Relaxed structures: amorphous Co76Ta14Zr10

A learned potential made each cell by melting and quenching, and DFT then relaxed it at 0 K.

A cell of the glass, with its volume free (Co76Ta14Zr10), relaxed in r2SCAN:
100
Lattice="10.8859 0 0 0 10.8859 0 0 0 10.8859" pbc="T T T"
Zr 10.062 5.231 0.275
Co 7.589 5.623 0.306
Co 9.591 1.041 0.501
Zr 5.93 7.64 0.494
Co 7.843 3.004 0.629
Co 0.154 7.747 0.627
Co 5.225 0.044 0.747
Co 3.504 2.279 0.886
Co 1.683 3.877 1.149
Co 3.662 5.117 1.054
Co 2.884 10.83 1.127
Zr 2.724 7.894 1.204
Co 5.722 2.349 1.306
Co 8.781 8.029 1.251
Co 0.63 10.198 1.349
Co 10.432 3.107 1.421
Co 6.094 4.809 1.893
Co 1.195 6.02 2.113
Co 9.321 10.191 2.083
Co 7.03 9.244 2.435
Co 6.916 0.635 2.492
Co 4.614 9.311 2.523
Co 8.486 4.542 2.63
Co 9.856 6.391 2.626
Co 7.378 6.728 2.587
Co 4.63 6.373 2.749
Zr 1.326 1.652 2.768
Co 4.142 3.586 2.76
Ta 8.954 1.986 2.92
Co 0.502 8.311 2.907
Co 2.311 9.906 3.218
Co 6.621 3.065 3.266
Zr 4.407 0.984 3.442
Co 2.582 5.051 3.528
Co 9.14 8.356 3.68
Co 2.886 7.519 3.943
Ta 10.816 4.159 4.044
Co 0.07 10.353 3.954
Co 6.55 5.243 4.296
Ta 5.865 7.862 4.368
Co 0.506 6.639 4.523
Ta 8.566 10.588 4.592
Co 6.1 10.337 4.717
Co 10.467 1.746 4.775
Co 2.776 2.712 4.753
Co 6.989 1.639 5.047
Co 8.346 3.616 4.971
Ta 8.643 6.269 5.006
Co 3.808 9.634 5.047
Co 4.391 5.787 5.086
Co 1.475 8.941 5.326
Ta 5.041 3.42 5.371
Ta 1.906 0.588 5.589
Co 10.111 8.469 5.942
Ta 2.164 4.912 6.011
Co 7.746 8.66 5.998
Co 4.861 0.88 6.26
Co 0.911 2.904 6.437
Co 10.35 5.15 6.545
Ta 3.569 7.496 6.519
Co 10.339 10.862 6.482
Co 6.239 6.819 6.684
Co 5.45 9.246 6.728
Co 1.177 7.106 6.754
Co 7.54 4.805 6.91
Zr 9.37 2.571 7.124
Zr 7.393 0.096 7.336
Co 6.47 2.743 7.264
Co 8.551 6.942 7.491
Ta 3.166 2.451 7.582
Co 0.783 9.502 7.779
Ta 3.245 10.163 7.825
Ta 4.84 4.869 7.886
Co 1.175 1.033 8.142
Co 9.258 9.182 8.074
Co 2.543 5.689 8.323
Co 7.037 8.503 8.438
Co 4.848 7.875 8.622
Ta 0.803 4.019 8.695
Co 9.209 5.064 8.688
Zr 0.007 7.136 8.835
Co 9.948 0.421 8.944
Co 6.755 6.156 9.008
Co 2.461 7.936 9.131
Co 5.521 10.281 9.056
Co 7.996 1.604 9.344
Co 7.422 3.856 9.258
Zr 5.49 2.034 9.561
Co 3.28 0.85 9.763
Co 9.818 2.902 9.845
Co 3.19 3.756 9.873
Co 8.559 7.518 9.949
Co 4.09 6.279 10.015
Co 1.582 9.952 10.026
Co 3.94 9.352 10.402
Co 10.132 9.546 10.366
Ta 1.059 1.649 10.601
Co 5.537 4.441 10.579
Co 1.743 5.85 10.585
Zr 7.635 10.31 10.724

A cell of the glass, with its volume free (Co76Ta14Zr10), relaxed in r2SCAN:
100
Lattice="10.8907 0 0 0 10.8907 0 0 0 10.8907" pbc="T T T"
Co 10.796 3.742 0.004
Co 2.26 9.903 0.092
Ta 9.544 1.271 0.229
Co 7.888 6.836 0.333
Co 6.857 1.238 0.418
Co 5.468 7.401 0.483
Ta 3.09 7.514 0.779
Co 2.93 3.07 0.942
Co 4.307 5.098 0.868
Co 8.302 4.666 1.07
Co 10.114 6.117 1.091
Co 0.725 8.117 1.085
Zr 5.197 10.121 1.245
Co 6.265 3.527 1.258
Co 9.428 8.367 1.584
Co 0.441 10.699 1.569
Co 2.776 0.778 1.682
Co 4.748 1.865 1.774
Co 0.852 2.383 1.921
Zr 1.486 5.079 1.894
Co 8.322 2.47 1.961
Co 6.246 5.827 2.03
Co 7.009 8.136 2.154
Ta 8.333 10.536 2.329
Co 2.548 9.5 2.431
Co 10.022 3.942 2.565
Co 8.487 6.306 2.918
Co 10.101 1.261 3.114
Co 3.786 5.695 3.098
Co 2.039 7.378 3.322
Ta 6.581 1.615 3.394
Co 5.268 3.876 3.359
Ta 4.725 8.119 3.396
Co 7.577 4.261 3.452
Co 1.516 0.73 3.62
Co 10.733 6.62 3.623
Ta 3.015 2.917 3.706
Zr 0.117 9.357 3.805
Co 8.604 8.448 3.851
Co 6.476 9.89 3.878
Ta 4.168 0.181 3.978
Co 0.611 3.114 4.329
Co 5.802 6.033 4.401
Co 8.919 2.548 4.588
Co 1.983 5.211 4.612
Co 9.65 4.802 4.722
Co 2.591 9.263 4.777
Co 3.476 7.036 5.249
Co 10.669 0.892 5.38
Co 7.747 5.824 5.434
Co 6.906 8.029 5.409
Co 6.796 3.177 5.456
Co 4.192 4.748 5.521
Zr 8.579 10.528 5.463
Co 6.132 0.727 5.796
Co 1.224 7.395 5.753
Co 4.904 9.41 5.784
Co 4.52 2.454 5.904
Ta 9.539 7.493 5.943
Zr 2.188 0.915 6.154
Co 0.367 5.238 6.228
Co 10.681 2.928 6.507
Co 0.507 9.485 6.506
Co 2.26 3.701 6.57
Co 8.545 1.877 6.845
Co 6.336 4.798 6.963
Co 2.976 8.862 7.036
Zr 5.132 7.014 7.167
Ta 8.791 4.503 7.346
Co 4.455 0.144 7.439
Co 2.332 5.99 7.51
Ta 6.822 9.642 7.608
Co 4.333 4.321 7.922
Ta 10.554 0.424 8.013
Co 10.47 6.578 8.04
Co 7.956 6.925 8.015
Zr 6.281 2.228 8.146
Co 9.332 9.009 8.11
Co 3.512 2.144 8.346
Co 1.257 2.378 8.253
Co 0.421 4.478 8.488
Co 2.11 10.749 8.596
Co 9.713 2.726 8.907
Zr 1.286 8.272 8.947
Co 8.297 0.616 8.978
Co 6.265 7.927 9.303
Ta 4.13 9.198 9.333
Co 3.781 6.607 9.431
Co 5.935 10.833 9.576
Ta 2.665 4.303 9.744
Zr 6.264 5.216 9.703
Co 9.227 5.233 9.777
Co 9.831 7.606 10.089
Co 0.828 6.051 10.229
Co 3.898 0.844 10.263
Co 4.958 2.911 10.318
Co 7.891 3.113 10.266
Co 10.668 9.994 10.3
Ta 1.424 1.434 10.482
Zr 7.95 9.448 10.509

A cell of the glass, with its volume free (Co76Ta14Zr10), relaxed in r2SCAN:
100
Lattice="10.8757 0 0 0 10.8757 0 0 0 10.8757" pbc="T T T"
Co 10.35 0.873 0.048
Ta 5.235 2.555 0.011
Co 7.304 8.406 0.034
Co 0.08 9.464 0.295
Co 6.488 0.038 0.357
Zr 3.221 6.708 0.404
Co 1.742 0.788 0.706
Co 4.915 9.008 0.685
Ta 7.289 4.354 0.975
Co 5.836 6.654 0.993
Co 0.925 7.316 1.22
Co 3.052 2.507 1.327
Co 9.396 2.985 1.327
Co 8.607 10.727 1.317
Co 9.238 8.413 1.42
Ta 2.499 9.489 1.372
Co 4.388 4.744 1.598
Co 7.066 1.978 1.717
Co 1.847 4.601 1.742
Zr 10.2 5.352 1.682
Co 4.653 0.61 1.78
Co 8.007 6.519 1.909
Co 0.18 0.032 2.315
Co 0.768 2.444 2.334
Co 4.412 7.382 2.594
Co 5.127 2.967 2.702
Zr 6.787 8.676 2.731
Co 0.095 8.586 2.883
Co 2.518 0.629 3.127
Co 6.677 0.239 3.157
Co 4.374 9.709 3.205
Zr 9.149 1.505 3.359
Co 2.41 8.16 3.509
Co 2.817 2.958 3.64
Co 8.549 4.206 3.588
Co 0.821 6.476 3.58
Zr 6.242 5.515 3.698
Co 9.047 9.732 3.694
Ta 3.119 5.491 3.786
Co 0.192 4.145 4.039
Co 4.748 1.128 4.088
Ta 9.17 7.095 4.234
Co 6.826 2.597 4.263
Co 0.575 10.132 4.426
Co 4.853 7.754 4.827
Co 4.715 3.486 5.043
Zr 0.811 1.679 5.058
Co 7.573 0.47 5.276
Ta 2.959 9.817 5.308
Co 5.497 10.141 5.32
Co 7.37 8.773 5.454
Co 9.116 2.544 5.727
Co 2.715 7.084 5.736
Co 0.61 8.275 5.717
Co 3.34 1.57 5.766
Co 9.253 5.068 5.804
Co 0.632 5.913 5.805
Co 2.478 4.184 5.957
Co 4.689 5.619 6.024
Co 7.091 6.557 5.952
Ta 9.446 10.123 6.242
Co 5.733 1.617 6.357
Ta 7.02 3.974 6.394
Co 0.231 3.728 6.594
Co 9.496 7.402 6.757
Co 1.134 10.658 6.861
Co 4.838 8.304 7.165
Co 6.735 10.371 7.319
Co 7.892 1.591 7.522
Co 2.019 1.96 7.514
Co 2.221 8.619 7.52
Ta 4.079 0.014 7.751
Zr 4.413 3.316 7.932
Co 9.169 3.609 7.953
Co 8.311 5.725 8.003
Co 5.861 5.821 7.988
Co 10.695 5.65 8.081
Ta 7.34 8.02 8.095
Co 10.708 8.882 8.149
Zr 10.509 1.506 8.17
Zr 2.996 6.157 8.191
Co 1.478 3.946 8.53
Co 6.069 1.205 8.934
Co 6.97 3.862 9.082
Co 5.779 9.704 9.372
Zr 8.72 10.173 9.448
Ta 1.58 10.493 9.373
Co 3.533 8.849 9.482
Co 5.346 7.406 9.647
Co 2.726 2.003 9.656
Co 1.335 7.91 9.754
Ta 9.71 7.202 9.97
Co 9.334 4.583 10.065
Co 5.161 5.058 10.113
Co 7.382 6.151 10.085
Ta 8.245 2.083 10.277
Co 0.935 5.61 10.262
Co 4.044 0.223 10.407
Co 3.015 4.207 10.427
Ta 0.547 3.083 10.758

A cell of the glass, with its volume free (Co76Ta14Zr10), relaxed in r2SCAN:
100
Lattice="10.877 0 0 0 10.877 0 0 0 10.877" pbc="T T T"
Co 0.782 0.086 0.079
Co 2.756 1.091 0.056
Co 3.702 5.512 0.245
Co 0.115 6.972 0.208
Co 9.644 9.376 0.316
Co 7.831 3.463 0.526
Co 3.15 9.592 0.519
Ta 10.082 4.535 0.645
Co 4.887 1.106 0.864
Co 4.67 7.78 0.888
Co 8.625 7.037 1.025
Co 2.325 7.28 0.974
Ta 7.403 0.309 1.621
Co 0.669 2.428 1.635
Zr 3.415 3.282 1.589
Zr 6.105 5.532 1.613
Co 6.952 8.617 1.606
Co 0.781 9.095 1.569
Co 1.495 5.158 1.713
Co 10.215 0.305 1.916
Co 6.316 2.717 2.032
Co 4.889 9.875 2.176
Co 8.629 5.103 2.508
Zr 2.378 0.354 2.613
Ta 9.053 2.54 2.623
Co 9.09 9.116 2.573
Ta 10.661 7.019 2.703
Co 3.645 5.9 2.77
Co 2.729 8.458 2.968
Co 4.907 1.121 3.162
Co 10.765 4.349 3.315
Co 5.158 7.806 3.285
Co 1.942 3.305 3.701
Co 4.771 3.594 3.678
Co 6.932 9.665 3.745
Co 0.211 9.902 3.711
Co 0.271 1.456 3.858
Zr 7.751 7.023 3.879
Co 8.974 0.2 3.982
Co 7.06 4.174 4.042
Co 1.704 6.117 3.998
Co 5.389 5.805 4.502
Zr 6.922 1.648 4.632
Co 9.05 4.756 5.014
Co 3.608 7.296 5.032
Co 9.253 8.864 5.014
Zr 4.499 9.964 4.964
Co 3.853 1.875 5.066
Ta 1.331 8.418 5.199
Co 1.902 10.842 5.229
Co 9.616 2.436 5.296
Co 10.51 6.608 5.276
Co 0.633 4.575 5.498
Zr 3.201 4.639 5.647
Co 6.42 8.086 5.836
Co 7.321 10.352 5.866
Ta 1.41 2.224 6.036
Co 5.523 3.622 5.991
Co 6.949 5.474 6.152
Ta 10.193 0.033 6.273
Co 8.704 7.106 6.51
Co 7.901 3.194 6.672
Co 5.635 1.326 6.848
Co 3.411 0.364 7.028
Co 3.371 8.615 7.134
Co 10.172 4.045 7.178
Ta 4.78 6.575 7.191
Co 10.571 8.435 7.157
Co 1.454 9.875 7.37
Co 3.661 2.77 7.462
Co 8.3 9.243 7.507
Zr 1.439 6.468 7.609
Co 10.229 1.934 7.911
Co 8.456 5.271 7.874
Co 1.505 3.792 8.042
Ta 7.83 0.999 8.083
Zr 5.691 9.482 8.071
Co 6.951 7.014 8.165
Ta 6.156 3.844 8.421
Co 3.615 4.991 8.623
Ta 1.474 1.082 8.719
Co 10.13 10.362 8.857
Co 3.33 10.059 9.142
Ta 4.763 1.287 9.175
Co 8.639 3.33 9.173
Co 10.433 5.125 9.178
Zr 9.29 7.556 9.262
Co 3.471 7.504 9.543
Ta 1.165 8.814 9.711
Co 3.146 3.159 9.84
Co 5.461 6.068 9.775
Co 7.841 10.075 9.938
Co 1.649 5.412 10.112
Co 0.803 3.025 10.242
Co 7.724 5.467 10.205
Co 6.946 1.618 10.313
Co 6.734 7.885 10.35
Ta 9.558 1.433 10.599
Co 5.401 3.601 10.742
Co 5.601 10.025 10.707
